Relaxed surfaces of Sr3Cu11 (Immm)

Miller indices refer to the conventional cell with roughly a = 4.2 Å, b = 10.0 Å, c = 12.5 Å. A slab's termination, or an adsorbate's site, needn't be the most stable one. Unless it was free, the lattice is the bulk crystal's, which may come from another functional.

A (123) slab (55 Cu and 15 Sr atoms), relaxed in r2SCAN+rVV10 with the first 22 atoms held:
70
Lattice="8.1185 0 0 -3.9448 12.2298 0 0 0 27.8457" pbc="T T F"
Cu 7.349 2.148 11.732
Cu -2.347 7.867 12.059
Cu -1.465 10.154 12.236
Cu 1.055 3.489 12.69
Cu 2.034 5.909 12.661
Cu 0.609 11.474 13.115
Cu 5.436 1.531 13.292
Cu 3.858 7.249 13.619
Sr 0.307 8.364 13.716
Cu 6.917 3.379 13.764
Sr -0.024 0.129 13.923
Cu -1.996 6.244 13.923
Sr 3.82 4.124 14.13
Cu -2.791 9.109 14.082
Cu 0.268 5.238 14.227
Cu -1.309 10.956 14.554
Cu 3.517 1.014 14.731
Cu 2.092 6.578 15.184
Cu 3.072 8.999 15.156
Cu 5.592 2.333 15.61
Cu 6.473 4.621 15.787
Cu -3.223 10.339 16.114
Cu 6.227 5.589 8.168
Sr 6.563 2.286 8.453
Cu -0.536 7.407 8.599
Sr 2.286 6.035 8.744
Cu 3.496 8.894 8.709
Sr -1.966 10.329 8.686
Cu 1.88 1.099 8.804
Cu 1.146 9.069 9.074
Cu 4.236 0.335 9.219
Cu 2.416 11.138 9.232
Cu 3.514 2.688 9.348
Cu 5.26 7.331 9.62
Cu 4.755 4.696 9.702
Cu -0.011 0.395 10.158
Cu 1.024 2.832 10.209
Cu -0.599 8.524 10.637
Cu 0.469 10.673 10.784
Cu 2.826 4.165 11.133
Sr -0.763 5.333 11.109
Cu 5.84 0.359 11.165
Cu 5.076 2.898 11.283
Cu 4.185 6.14 11.524
Sr 3.24 9.434 11.567
Sr 2.676 0.967 11.721
Sr 1.451 11.52 16.124
Sr 0.887 3.054 16.279
Cu -0.058 6.348 16.322
Cu -0.949 9.589 16.562
Sr 4.89 7.154 16.737
Cu 1.3 8.322 16.712
Cu -1.714 12.128 16.681
Cu 3.658 1.815 17.062
Cu 4.725 3.963 17.208
Cu 3.102 9.656 17.637
Cu 4.137 12.092 17.687
Cu -0.628 7.792 18.143
Cu -1.133 5.156 18.226
Cu 0.613 9.799 18.497
Cu 1.71 1.35 18.614
Cu -0.109 12.152 18.627
Cu 2.981 3.418 18.772
Cu 2.246 11.389 19.042
Cu 0.631 3.594 19.137
Sr 1.84 6.452 19.102
Sr 6.092 2.158 19.16
Cu 4.662 5.08 19.247
Sr -2.437 10.201 19.392
Cu -2.101 6.899 19.677

A (010) slab (33 Cu and 9 Sr atoms), relaxed in r2SCAN+rVV10 with the first 14 atoms held:
42
Lattice="4.1044 0 0 0 12.2085 0 0 0 28.2078" pbc="T T F"
Cu 0 0 12.643
Sr 2.052 2.372 12.643
Sr 2.052 6.104 12.643
Sr 2.052 9.836 12.643
Cu 0 3.722 14.665
Cu 0 8.486 14.665
Cu 2.052 0 14.801
Cu 0 1.272 14.791
Cu 0 10.936 14.791
Cu 2.052 4.832 15.439
Cu 0 6.104 15.429
Cu 2.052 7.377 15.439
Cu 2.052 2.382 15.565
Cu 2.052 9.827 15.565
Sr 0 3.933 7.535
Sr 0 8.276 7.535
Sr 0 0 7.961
Cu 2.052 6.104 8.004
Cu 2.052 2.33 9.587
Cu 2.052 9.878 9.587
Cu 2.052 4.756 9.94
Cu 0 6.104 9.88
Cu 2.052 7.453 9.94
Cu 2.052 0 10.535
Cu 0 3.676 10.515
Cu 0 8.532 10.515
Cu 0 1.283 10.553
Cu 0 10.926 10.553
Sr 0 0 17.472
Sr 0 3.663 17.627
Cu 2.052 6.104 17.599
Sr 0 8.546 17.627
Cu 0 6.104 19.509
Cu 2.052 4.869 19.774
Cu 2.052 7.339 19.774
Cu 2.052 0 19.952
Cu 2.052 2.463 19.96
Cu 2.052 9.745 19.96
Cu 0 1.253 20.18
Cu 0 10.956 20.18
Cu 0 3.721 20.468
Cu 0 8.487 20.468

A (130) slab (55 Cu and 15 Sr atoms), relaxed in r2SCAN+rVV10 with the first 21 atoms held:
70
Lattice="9.9801 0 0 2.5129 9.6586 0 0 0 27.8513" pbc="T T F"
Cu 8.259 1.68 11.846
Cu 3.705 7.57 11.846
Cu 6.822 3.666 11.944
Cu 5.266 5.68 11.944
Cu 0.114 0.088 12.442
Cu 2.448 1.893 12.839
Cu 4.783 3.698 13.237
Cu 8.055 0.12 13.735
Cu 2.144 7.765 13.735
Cu 6.618 2.106 13.832
Cu 3.705 5.875 13.832
Sr 9.712 2.791 14.124
Sr 7.429 5.743 14.124
Sr 5.146 8.696 14.124
Cu 11.153 5.612 14.416
Cu 8.24 9.381 14.416
Cu 4.29 1.709 14.514
Cu 2.734 3.722 14.514
Cu 10.075 7.789 15.012
Cu 12.409 9.594 15.409
Cu 2.251 1.74 15.806
Cu 8.154 6.304 7.636
Cu 10.034 7.758 8.552
Cu 6.193 0.143 8.72
Cu 4.691 2.046 8.725
Cu 3.162 4.025 8.725
Cu 1.698 5.958 8.72
Sr 7.546 3.222 8.763
Sr 5.019 6.492 8.763
Sr 12.413 9.597 9.23
Cu 10.786 3.627 9.292
Cu 6.226 9.525 9.292
Cu 9.426 5.634 9.493
Cu 7.826 7.704 9.493
Cu 2.665 2.06 9.968
Cu 4.896 3.785 10.414
Cu 7.431 5.745 10.867
Cu 2.173 0.07 11.183
Cu 0.615 2.085 11.183
Cu 9.105 3.971 11.199
Cu 6.136 7.812 11.199
Sr 5.22 0.94 11.531
Sr 2.224 4.815 11.531
Sr 9.942 7.687 11.713
Cu 9.599 5.805 16.308
Cu 8.035 7.829 16.308
Cu 4.082 0.146 16.428
Cu 1.169 3.914 16.428
Sr 4.972 3.844 16.564
Sr 7.131 0.865 16.716
Sr 2.632 6.684 16.716
Cu 10.159 1.762 17.06
Cu 8.687 3.68 17.067
Cu 5.749 7.48 17.067
Cu 4.263 9.388 17.06
Cu 7.503 5.801 17.506
Cu 9.924 7.672 17.877
Cu 12.215 9.443 18.309
Cu 7.024 3.855 18.836
Cu 5.499 5.827 18.836
Sr 2.423 1.873 18.994
Cu 8.614 1.986 18.954
Cu 4.091 7.836 18.954
Sr 9.927 4.961 19.434
Sr 7.301 8.358 19.434
Cu 6.162 1.703 19.498
Cu 3.2 5.535 19.498
Cu 11.706 7.469 19.527
Cu 10.176 9.448 19.527
Cu 4.767 3.686 19.618

A (001) slab (22 Cu and 6 Sr atoms), relaxed in r2SCAN+rVV10:
28
Lattice="4.1044 0 0 0 9.8866 0 0 0 26.2678" pbc="T T F"
Sr 0 0 7.675
Cu 0 3.627 8.211
Cu 0 6.259 8.211
Cu 2.052 2.215 8.782
Cu 2.052 7.672 8.782
Cu 2.052 0 9.977
Cu 0 2.016 10.05
Cu 0 7.871 10.05
Sr 2.052 4.943 10.174
Cu 2.052 2.104 11.358
Cu 2.052 7.783 11.358
Cu 0 2.89 12.44
Cu 0 6.996 12.44
Sr 0 0 12.451
Cu 2.052 2.053 13.828
Sr 2.052 4.943 13.817
Cu 2.052 7.834 13.828
Cu 0 2.839 14.91
Cu 0 7.047 14.91
Sr 0 0 16.094
Cu 2.052 2.928 16.218
Cu 2.052 6.959 16.218
Cu 0 4.943 16.291
Cu 0 2.728 17.486
Cu 0 7.158 17.486
Cu 2.052 1.316 18.057
Cu 2.052 8.57 18.057
Sr 2.052 4.943 18.593

A (123) slab (55 Cu and 15 Sr atoms), relaxed in r2SCAN+rVV10 with the first 23 atoms held:
70
Lattice="8.1185 0 0 -3.9448 12.2298 0 0 0 27.4485" pbc="T T F"
Cu -1.753 12.198 11.615
Sr 4.858 7.213 11.663
Cu 1.306 8.328 11.76
Cu 3.673 1.816 12.087
Cu 4.555 4.103 12.264
Cu 3.13 9.668 12.718
Cu 4.109 12.088 12.69
Cu -1.489 5.423 13.143
Cu -0.607 7.71 13.32
Cu 1.76 1.199 13.647
Sr 6.326 2.313 13.744
Cu 0.874 9.558 13.793
Cu 4.024 0.193 13.951
Sr 2.052 6.308 13.951
Cu 3.229 3.058 14.11
Sr -2.223 10.303 14.158
Cu 2.344 11.417 14.255
Cu 4.711 4.906 14.582
Cu 5.592 7.193 14.759
Cu -0.006 0.528 15.213
Cu 0.973 2.948 15.184
Cu -0.452 8.513 15.638
Cu 0.43 10.8 15.815
Sr 4.728 4.097 8.204
Cu 2.178 5.504 8.218
Cu 0.104 11.856 8.166
Sr 0.523 8.453 8.441
Cu 1.589 3.146 8.619
Sr 0.414 0.062 8.679
Cu 5.637 1.218 8.691
Cu 3.912 7.142 8.734
Cu 0.1 5.105 9.198
Cu -1.825 6.582 9.225
Cu -0.775 2.845 9.261
Cu -2.616 8.883 9.301
Cu 3.232 1.384 9.66
Cu -1.259 10.832 9.707
Cu 3.112 8.961 10.209
Cu 2.062 6.604 10.276
Cu 5.391 2.486 10.644
Cu 6.492 4.603 10.829
Cu -3.236 10.359 11.125
Sr 1.379 11.513 11.097
Cu -0.214 6.539 11.201
Cu -0.95 9.122 11.32
Sr 1.27 3.45 11.524
Cu 2.771 4.279 16.169
Sr -0.649 5.468 16.155
Cu 5.936 0.329 16.338
Sr 3.006 9.284 16.376
Cu 5.062 3.514 16.584
Sr 2.734 1.136 16.747
Cu 4.336 6.035 16.696
Cu 7.316 2.268 16.758
Cu -2.364 7.975 17.086
Cu -1.36 10.157 17.244
Cu 0.986 3.614 17.688
Cu 2.041 6.064 17.695
Cu 0.695 11.518 18.143
Cu 5.36 1.755 18.205
Cu 6.644 3.764 18.532
Cu 3.845 7.41 18.615
Cu 5.983 6.138 18.685
Cu -3.023 9.455 18.863
Sr 7.776 0.257 19.06
Cu 0.171 5.379 19.077
Sr 0.265 8.428 19.094
Cu -1.47 11.237 19.314
Sr 3.586 4.188 19.426
Cu 3.746 0.926 19.678

A (031) slab (88 Cu and 24 Sr atoms), relaxed in r2SCAN+rVV10 with the first 38 atoms held:
112
Lattice="4.1044 0 0 0 37.9363 0 0 0 28.1266" pbc="T T F"
Sr 0 15.39 11.854
Sr 2.052 34.358 11.854
Cu 2.052 8.96 12.213
Cu 0 27.928 12.213
Cu 2.052 17.68 12.472
Cu 0 36.648 12.472
Cu 0 7.431 12.732
Cu 2.052 26.4 12.732
Sr 2.052 1.002 13.091
Sr 0 19.97 13.091
Cu 0 9.83 13.249
Cu 2.052 28.798 13.249
Cu 2.052 13.559 13.455
Cu 0 32.527 13.455
Cu 2.052 11.061 13.571
Cu 0 30.029 13.571
Cu 0 12.286 13.912
Cu 2.052 31.255 13.912
Sr 2.052 4.605 14.063
Sr 0 23.573 14.063
Cu 2.052 15.892 14.214
Cu 0 34.86 14.214
Cu 0 17.118 14.555
Cu 2.052 36.086 14.555
Cu 0 14.619 14.672
Cu 2.052 33.587 14.672
Cu 2.052 18.349 14.877
Cu 0 37.317 14.877
Sr 2.052 8.208 15.036
Sr 0 27.176 15.036
Cu 0 1.779 15.395
Cu 2.052 20.747 15.395
Cu 0 10.498 15.654
Cu 2.052 29.467 15.654
Cu 2.052 0.25 15.914
Cu 0 19.218 15.914
Sr 2.052 12.789 16.272
Sr 0 31.757 16.272
Sr 0 37.577 7.864
Cu 2.052 30.223 8.231
Cu 0 11.287 8.251
Cu 0 31.508 8.538
Sr 0 3.702 8.554
Cu 2.052 12.565 8.588
Cu 0 13.766 8.739
Sr 2.052 22.485 8.651
Cu 2.052 32.716 8.657
Cu 2.052 35.173 8.999
Cu 2.052 10.29 9.14
Cu 0 16.2 9.095
Cu 0 29.245 9.149
Cu 0 33.849 9.1
Cu 2.052 14.891 9.22
Cu 0 24.647 9.547
Cu 2.052 5.74 9.578
Sr 0 8.04 9.625
Sr 2.052 26.982 9.613
Cu 2.052 17.122 10.046
Cu 2.052 1.734 10.132
Cu 0 35.955 10.169
Cu 0 20.732 10.317
Cu 2.052 37.198 10.411
Cu 0 18.224 10.578
Cu 0 0.489 10.74
Cu 2.052 19.481 10.664
Sr 0 11.738 11.046
Sr 2.052 30.719 11.024
Cu 2.052 3.975 11.107
Cu 0 22.968 11.154
Cu 0 2.793 11.403
Cu 0 5.305 11.36
Cu 2.052 24.284 11.355
Cu 2.052 21.769 11.509
Cu 2.052 6.57 11.799
Cu 0 25.541 11.766
Cu 0 21.608 16.328
Cu 2.052 2.637 16.361
Cu 0 6.409 16.618
Cu 2.052 25.385 16.724
Cu 0 3.894 16.772
Cu 2.052 22.873 16.767
Cu 2.052 5.211 16.973
Cu 0 24.203 17.02
Sr 2.052 16.44 17.081
Sr 0 35.396 17.103
Cu 2.052 27.689 17.386
Cu 0 8.697 17.463
Cu 2.052 9.954 17.548
Cu 0 28.917 17.715
Cu 2.052 7.446 17.809
Cu 0 26.444 17.995
Cu 2.052 30.159 17.957
Cu 0 11.056 18.081
Sr 0 1.196 18.513
Sr 2.052 20.138 18.502
Cu 0 22.438 18.548
Cu 2.052 3.532 18.58
Cu 0 13.287 18.906
Cu 2.052 11.978 19.032
Cu 0 17.888 18.986
Cu 2.052 32.266 19.026
Cu 2.052 36.87 18.978
Cu 0 30.941 19.128
Cu 2.052 14.413 19.387
Sr 0 5.694 19.475
Cu 0 15.613 19.539
Cu 0 33.399 19.47
Sr 2.052 24.476 19.573
Cu 2.052 34.607 19.589
Cu 2.052 16.892 19.876
Cu 0 35.892 19.895
Sr 2.052 28.537 20.263

A (011) slab (22 Cu and 6 Sr atoms), relaxed in r2SCAN+rVV10 with the first 11 atoms held:
28
Lattice="4.1044 0 0 2.0522 7.8548 0 0 0 29.9732" pbc="T T F"
Cu 2.052 6.389 13.146
Sr 4.104 3.266 13.218
Cu 2.052 0.142 13.291
Cu 4.104 0.517 14.59
Cu 2.052 1.512 15.383
Sr 4.104 6.166 15.567
Cu 4.104 2.495 16.192
Cu 2.052 3.844 16.288
Cu 4.104 0.155 17.06
Cu 4.104 4.32 17.831
Cu 2.052 5.669 17.928
Sr 2.052 4.407 7.745
Cu 2.052 7.438 8.266
Cu 2.052 0.825 8.508
Cu 4.104 2.138 8.676
Cu 4.104 6.353 9.325
Cu 2.052 2.708 10.098
Cu 4.104 4.043 10.174
Cu 2.052 5.116 10.889
Sr 4.104 0.418 10.979
Cu 4.104 5.995 11.837
Sr 2.052 2.086 18.69
Cu 4.104 6.64 18.735
Cu 2.052 7.674 19.448
Cu 2.052 0.055 20.838
Sr 2.052 5.235 20.976
Cu 4.104 1.397 21.202
Cu 2.052 2.293 21.838

A (100) slab (55 Cu and 15 Sr atoms), relaxed in r2SCAN+rVV10:
70
Lattice="9.8866 0 0 0 12.2085 0 0 0 23.6089" pbc="T T F"
Sr 0 3.762 7.346
Sr 0 8.447 7.346
Cu 2.856 1.279 7.729
Cu 7.03 1.279 7.729
Cu 2.856 10.929 7.729
Cu 7.03 10.929 7.729
Cu 2.143 6.104 7.782
Cu 7.743 6.104 7.782
Cu 2.92 3.708 7.863
Cu 6.966 3.708 7.863
Cu 2.92 8.5 7.863
Cu 6.966 8.5 7.863
Cu 4.943 0 7.967
Sr 0 0 8.211
Cu 0 6.104 9.285
Sr 4.943 6.104 9.436
Cu 1.909 2.352 9.729
Cu 7.977 2.352 9.729
Cu 1.909 9.856 9.729
Cu 7.977 9.856 9.729
Cu 2.911 0 9.754
Cu 6.976 0 9.754
Sr 4.943 2.427 9.784
Cu 2.096 4.839 9.79
Cu 7.791 4.839 9.79
Cu 2.096 7.37 9.79
Cu 7.791 7.37 9.79
Sr 4.943 9.782 9.784
Sr 0 0 11.804
Cu 4.943 0 11.804
Cu 2.769 1.27 11.804
Cu 7.117 1.27 11.804
Cu 2.869 3.677 11.804
Cu 7.018 3.677 11.804
Sr 0 3.931 11.804
Cu 2.595 6.104 11.804
Cu 7.292 6.104 11.804
Sr 0 8.277 11.804
Cu 2.869 8.532 11.804
Cu 7.018 8.532 11.804
Cu 2.769 10.939 11.804
Cu 7.117 10.939 11.804
Sr 4.943 2.427 13.825
Cu 2.096 4.839 13.819
Cu 7.791 4.839 13.819
Cu 2.096 7.37 13.819
Cu 7.791 7.37 13.819
Sr 4.943 9.782 13.825
Cu 2.911 0 13.855
Cu 6.976 0 13.855
Cu 1.909 2.352 13.88
Cu 7.977 2.352 13.88
Cu 1.909 9.856 13.88
Cu 7.977 9.856 13.88
Sr 4.943 6.104 14.173
Cu 0 6.104 14.324
Sr 0 0 15.398
Cu 4.943 0 15.642
Cu 2.92 3.708 15.746
Cu 6.966 3.708 15.746
Cu 2.92 8.5 15.746
Cu 6.966 8.5 15.746
Cu 2.143 6.104 15.827
Cu 7.743 6.104 15.827
Cu 2.856 1.279 15.88
Cu 7.03 1.279 15.88
Cu 2.856 10.929 15.88
Cu 7.03 10.929 15.88
Sr 0 3.762 16.263
Sr 0 8.447 16.263

A (031) slab (44 Cu and 12 Sr atoms), relaxed in r2SCAN+rVV10 with the first 21 atoms held:
56
Lattice="4.1044 0 0 2.0522 18.9682 0 0 0 28.9407" pbc="T T F"
Cu 2.052 8.96 12.213
Cu 2.052 17.68 12.472
Cu 4.104 7.431 12.732
Sr 2.052 1.002 13.091
Cu 4.104 9.83 13.249
Cu 2.052 13.559 13.455
Cu 2.052 11.061 13.571
Cu 4.104 12.286 13.912
Sr 2.052 4.605 14.063
Cu 2.052 15.892 14.214
Cu 4.104 17.118 14.555
Cu 4.104 14.619 14.672
Cu 2.052 18.349 14.877
Sr 2.052 8.208 15.036
Cu 4.104 1.779 15.395
Cu 4.104 10.498 15.654
Cu 2.052 0.25 15.914
Sr 2.052 12.789 16.272
Cu 2.052 2.648 16.431
Cu 4.104 6.378 16.636
Cu 4.104 3.879 16.753
Sr 2.052 18.658 7.928
Sr 4.104 3.741 8.543
Cu 4.104 16.013 9.1
Cu 2.052 5.76 9.575
Cu 2.052 14.572 9.594
Sr 4.104 7.997 9.78
Cu 2.052 1.677 10.119
Cu 2.052 16.876 10.154
Cu 4.104 18.146 10.412
Cu 4.104 0.428 10.748
Sr 4.104 11.879 10.963
Cu 2.052 3.948 11.08
Cu 4.104 2.75 11.356
Cu 4.104 5.268 11.398
Cu 2.052 6.561 11.804
Sr 4.104 15.36 11.907
Cu 2.052 5.12 17.103
Sr 2.052 16.366 17.126
Cu 4.104 8.712 17.461
Cu 2.052 9.972 17.58
Cu 2.052 7.44 17.75
Cu 4.104 11.112 18.082
Sr 4.104 0.88 18.172
Cu 2.052 3.354 18.783
Cu 4.104 13.403 18.855
Cu 2.052 12.057 19.034
Cu 2.052 14.499 19.432
Cu 4.104 15.767 19.531
Sr 4.104 5.874 19.58
Cu 2.052 16.922 20.062
Cu 4.104 18.144 20.157
Cu 4.104 2.851 20.421
Cu 2.052 1.554 20.541
Cu 4.104 0.287 20.932
Cu 2.052 3.921 21.075

A (101) slab (33 Cu and 9 Sr atoms), relaxed in r2SCAN+rVV10 with the first 14 atoms held:
42
Lattice="8.1185 0 0 -2.0986 7.8425 0 0 0 26.2906" pbc="T T F"
Cu 3.384 0.109 11.59
Cu 6.789 4.545 11.59
Sr 6.043 1.593 11.996
Cu 0.935 5.514 11.996
Cu 0.584 3.076 12.401
Cu 3.199 6.483 12.401
Cu 2.503 1.762 13.182
Cu 4.965 4.97 13.182
Sr -1.368 7.281 13.185
Cu -0.897 4.201 13.941
Cu 1.73 7.624 13.941
Cu 0.428 2.22 14.7
Sr 2.2 4.543 14.697
Cu 3.986 6.855 14.7
Cu -0.187 3.835 7.773
Cu 2.267 7.032 7.773
Sr 6.609 1.159 8.277
Cu 1.93 4.75 8.449
Cu 1.651 2.299 8.536
Cu 4.226 5.654 8.536
Sr -0.48 6.6 9.155
Cu 3.554 0.954 9.305
Cu 6.017 4.162 9.305
Cu 0.205 3.489 10.053
Cu 2.703 6.743 10.053
Cu 1.448 1.425 10.796
Cu 5.017 6.076 10.796
Sr 3.328 3.677 10.85
Sr 5.405 2.083 15.383
Cu 2.34 0.961 15.542
Cu 5.697 5.334 15.542
Cu -0.043 6.265 15.582
Cu -0.556 4.105 16.443
Cu 1.91 7.319 16.443
Cu 1.046 2.418 17.005
Cu 3.955 6.207 17.005
Cu 3.403 1.976 17.554
Cu 4.991 4.045 17.554
Sr -1.638 7.489 17.765
Cu 5.424 0.543 18.014
Cu 6.897 2.463 18.014
Sr 1.885 4.785 18.566

A (132) slab (55 Cu and 15 Sr atoms), relaxed in r2SCAN+rVV10 with the first 25 atoms held:
70
Lattice="8.1185 0 0 -1.014 12.8825 0 0 0 27.1075" pbc="T T F"
Sr 4.275 1.198 11.516
Cu 1.621 2.927 11.584
Cu 3.828 8.904 11.619
Cu 1.466 5.372 11.782
Cu 4.26 11.18 12.302
Sr 6.043 6.375 12.437
Cu 7.827 1.571 12.571
Cu 2.503 7.378 13.092
Cu 0.14 3.846 13.255
Cu 2.347 9.823 13.29
Sr -0.307 11.552 13.357
Cu 6.061 0.222 13.612
Cu 1.972 1.528 13.621
Cu 6.002 2.833 13.63
Sr 3.237 4.386 13.885
Cu 0.584 6.115 13.952
Cu 2.791 12.092 13.987
Cu 0.428 8.56 14.15
Cu 4.237 1.485 14.671
Sr 5.006 9.563 14.805
Cu 6.789 4.758 14.94
Cu 1.465 10.566 15.46
Cu 7.221 7.033 15.623
Cu 2.323 0.128 15.658
Sr 7.788 1.857 15.726
Sr 0.252 0.317 7.948
Cu 0.8 8.075 8.066
Sr 2.075 5.345 8.332
Cu 4.529 1.043 8.469
Cu 4.506 3.36 8.772
Cu 7.115 6.762 8.944
Cu 7.062 9.335 8.932
Cu 1.355 10.22 8.856
Sr 4.34 10.902 8.882
Cu 2.905 8.3 9.227
Cu 1.731 12.573 9.333
Cu 2.442 2.194 9.355
Cu 5.081 5.585 9.501
Cu 5.254 7.972 9.878
Sr 7.164 3.411 10.21
Cu -0.28 11.282 10.195
Cu 3.443 4.22 10.704
Cu 1.15 0.689 10.874
Cu 3.396 6.624 10.93
Sr 0.597 8.254 11.07
Cu 2.097 10.998 11.147
Cu 6.016 9.955 11.151
Cu 6.02 12.525 11.249
Cu 5.019 3.423 15.929
Cu 0.839 4.87 16.11
Cu 5.037 5.972 16.113
Sr 2.308 7.654 16.162
Cu 2.775 2.397 16.331
Cu -0.477 9.296 16.323
Cu -0.488 11.689 16.512
Cu 3.239 4.631 17.094
Sr 3.763 12.791 17.293
Cu 5.771 7.976 17.364
Cu 5.877 10.392 17.66
Cu 1.524 0.819 17.83
Cu 1.316 3.334 17.97
Cu -0.044 7.538 17.995
Cu 1.51 5.707 18.343
Cu 3.948 6.657 18.27
Cu 3.88 9.193 18.288
Sr 6.545 4.825 18.403
Cu 6.547 12.559 18.396
Cu 7.739 1.941 18.819
Sr 0.708 10.495 18.949
Cu 2.073 7.85 19.144

A (110) slab (66 Cu and 18 Sr atoms), relaxed in r2SCAN+rVV10 with the first 30 atoms held:
84
Lattice="8.1185 0 0 2.1221 16.0977 0 0 0 26.7723" pbc="T T F"
Cu 4.071 4.616 11.491
Cu 5.132 12.665 11.491
Cu 2.503 0.758 12.266
Cu 4.422 2.286 12.314
Cu 6.335 3.964 12.314
Cu 8.101 5.666 12.266
Cu 3.564 8.807 12.266
Cu 5.483 10.335 12.314
Cu 7.396 12.012 12.314
Cu 9.162 13.715 12.266
Cu 2.239 6.706 12.559
Cu 3.3 14.755 12.559
Sr 7.081 1.183 13.386
Sr 1.769 3.644 13.386
Sr 5.336 6.772 13.386
Sr 8.142 9.232 13.386
Sr 2.83 11.693 13.386
Sr 6.397 14.821 13.386
Cu 4.866 3.71 14.213
Cu 5.927 11.758 14.213
Cu 1.621 0.081 14.458
Cu 3.54 1.609 14.506
Cu 7.122 4.749 14.506
Cu 8.888 6.452 14.458
Cu 2.683 8.13 14.458
Cu 4.601 9.658 14.506
Cu 8.183 12.798 14.506
Cu 9.949 14.501 14.458
Cu 3.033 5.799 15.282
Cu 4.094 13.848 15.282
Cu 6.045 11.655 8.191
Cu 6.423 9.272 8.51
Cu 8.375 10.946 8.532
Cu 5.535 1.021 8.609
Cu 7.383 2.733 8.577
Cu 0.829 4.614 8.639
Cu 2.875 5.972 8.648
Cu 4.529 7.771 8.601
Cu 2.038 12.651 8.592
Cu 5.547 15.797 8.628
Cu 4.458 13.452 8.844
Sr 3.011 2.703 9.261
Sr 6.135 5.439 9.358
Sr 3.725 10.474 9.544
Sr 7.518 13.8 9.515
Sr 0.19 0.08 9.749
Sr 8.972 8.038 9.847
Cu 6.876 10.682 10.384
Cu 6.014 2.399 10.502
Cu 4.507 0.473 10.717
Cu 8.177 3.558 10.722
Cu 1.85 5.242 10.689
Cu 3.711 6.94 10.674
Cu 5.675 8.47 10.705
Cu 9.19 11.626 10.713
Cu 2.878 13.325 10.689
Cu 4.818 14.945 10.714
Cu 1.536 1.893 16.055
Cu 3.348 3.519 16.058
Cu 5.287 5.139 16.084
Cu 7.094 6.838 16.06
Cu 2.491 9.995 16.067
Cu 4.455 11.524 16.098
Cu 6.316 13.223 16.083
Cu 8.106 14.906 16.05
Cu 2.152 16.065 16.27
Cu 1.289 7.782 16.388
Sr 7.312 10.426 16.925
Sr 5.853 2.287 17.023
Sr 4.441 7.991 17.228
Sr 0.648 4.664 17.257
Sr 2.03 13.025 17.414
Sr 5.154 15.761 17.511
Cu 3.707 5.012 17.928
Cu 2.618 2.667 18.144
Cu 5.29 12.492 18.125
Cu 7.336 13.85 18.134
Cu 0.508 1.345 18.163
Cu 6.127 5.813 18.181
Cu 7.909 7.518 18.24
Cu 3.637 10.693 18.171
Cu 8.901 15.731 18.196
Cu 1.743 9.192 18.262
Cu 2.12 6.809 18.581
